Relaxed surfaces of Ba2AuInO4 (P4/mmm)

Miller indices refer to the conventional cell with roughly a = 4.2 Å, c = 8.7 Å. A slab's termination, or an adsorbate's site, needn't be the most stable one. Unless it was free, the lattice is the bulk crystal's, which may come from another functional.

A (100) slab (6 Au, 12 Ba, 6 In and 24 O atoms), relaxed in r2SCAN+rVV10 with the first 22 atoms held:
48
Lattice="8.2772 0 0 4.1386 8.5018 0 0 0 28.2158" pbc="T T F"
Ba 4.139 2.334 12.039
Ba 8.277 2.334 12.039
O 2.069 4.251 12.039
O 6.208 4.251 12.039
Ba 4.139 6.168 12.039
Ba 8.277 6.168 12.039
Au 2.069 0 14.108
Au 6.208 0 14.108
O 2.069 1.994 14.108
O 6.208 1.994 14.108
In 2.069 4.251 14.108
O 4.139 4.251 14.108
In 6.208 4.251 14.108
O 8.277 4.251 14.108
O 6.208 6.508 14.108
O 10.346 6.508 14.108
Ba 4.139 2.334 16.177
Ba 8.277 2.334 16.177
O 2.069 4.251 16.177
O 6.208 4.251 16.177
Ba 4.139 6.168 16.177
Ba 8.277 6.168 16.177
O 2.46 4.251 7.837
Ba 3.789 2.192 8.22
Ba 3.789 6.31 8.22
O 5.829 2.036 9.857
O 4.184 4.251 9.854
In 10.228 4.251 9.867
O 5.829 6.465 9.857
Au 6.14 0.065 10.006
In 6.222 4.251 9.981
Au 6.14 8.436 10.006
O 8.211 4.251 10.107
O 2.229 1.928 10.188
O 10.506 6.574 10.188
O 6.368 1.928 18.028
O 6.368 6.574 18.028
O 4.073 4.251 18.109
Au 2.001 0.065 18.21
In 2.083 4.251 18.234
Au 10.279 8.436 18.21
In 6.089 4.251 18.348
O 1.69 2.036 18.359
O 8.322 4.251 18.362
O 9.967 6.465 18.359
Ba 7.928 2.192 19.996
Ba 7.928 6.31 19.996
O 6.599 4.251 20.379

A (100) slab (10 Au, 20 Ba, 10 In and 40 O atoms), relaxed in r2SCAN+rVV10 with the first 22 atoms held:
80
Lattice="8.2772 0 0 4.1386 8.5018 0 0 0 36.493" pbc="T T F"
Ba 4.139 2.334 16.177
Ba 8.277 2.334 16.177
O 2.069 4.251 16.177
O 6.208 4.251 16.177
Ba 4.139 6.168 16.177
Ba 8.277 6.168 16.177
Au 2.069 0 18.246
Au 6.208 0 18.246
O 2.069 1.994 18.246
O 6.208 1.994 18.246
In 2.069 4.251 18.246
O 4.139 4.251 18.246
In 6.208 4.251 18.246
O 8.277 4.251 18.246
O 6.208 6.508 18.246
O 10.346 6.508 18.246
Ba 4.139 2.334 20.316
Ba 8.277 2.334 20.316
O 2.069 4.251 20.316
O 6.208 4.251 20.316
Ba 4.139 6.168 20.316
Ba 8.277 6.168 20.316
O 2.448 4.251 7.812
Ba 3.825 2.191 8.241
Ba 3.825 6.311 8.241
O 4.21 4.251 9.776
In 10.227 4.251 9.825
O 5.842 2.032 9.924
O 5.842 6.47 9.924
Au 6.156 0.064 10.04
In 6.224 4.251 10.019
Au 6.156 8.438 10.04
O 2.247 1.931 10.197
O 8.213 4.251 10.161
O 10.525 6.571 10.197
O 2.139 4.251 11.949
Ba 8.324 2.311 12.028
Ba 8.324 6.19 12.028
Ba 4.122 2.334 12.109
O 6.11 4.251 12.069
Ba 4.122 6.167 12.109
O 8.287 4.251 14.037
Au 2.069 0.002 14.121
O 2.026 1.999 14.091
In 6.215 4.251 14.117
In 10.343 4.251 14.081
O 10.303 6.503 14.091
Au 10.347 8.5 14.121
O 6.244 1.989 14.164
O 4.127 4.251 14.163
O 6.244 6.512 14.164
O 2.105 1.989 22.329
O 8.266 4.251 22.33
O 10.382 6.512 22.329
Au 6.208 0.002 22.372
O 6.165 1.999 22.402
In 2.076 4.251 22.376
In 6.205 4.251 22.412
O 6.165 6.503 22.402
Au 6.208 8.5 22.372
O 4.149 4.251 22.456
Ba 8.261 2.334 24.384
O 10.249 4.251 24.424
Ba 8.261 6.167 24.384
Ba 4.185 2.311 24.465
O 6.277 4.251 24.544
Ba 4.185 6.19 24.465
O 6.386 1.931 26.296
O 4.074 4.251 26.332
O 6.386 6.571 26.296
Au 2.018 0.064 26.453
In 2.085 4.251 26.474
Au 10.295 8.438 26.453
O 1.704 2.032 26.569
O 9.981 6.47 26.569
In 6.088 4.251 26.668
O 8.348 4.251 26.717
Ba 7.963 2.191 28.252
Ba 7.963 6.311 28.252
O 6.586 4.251 28.681
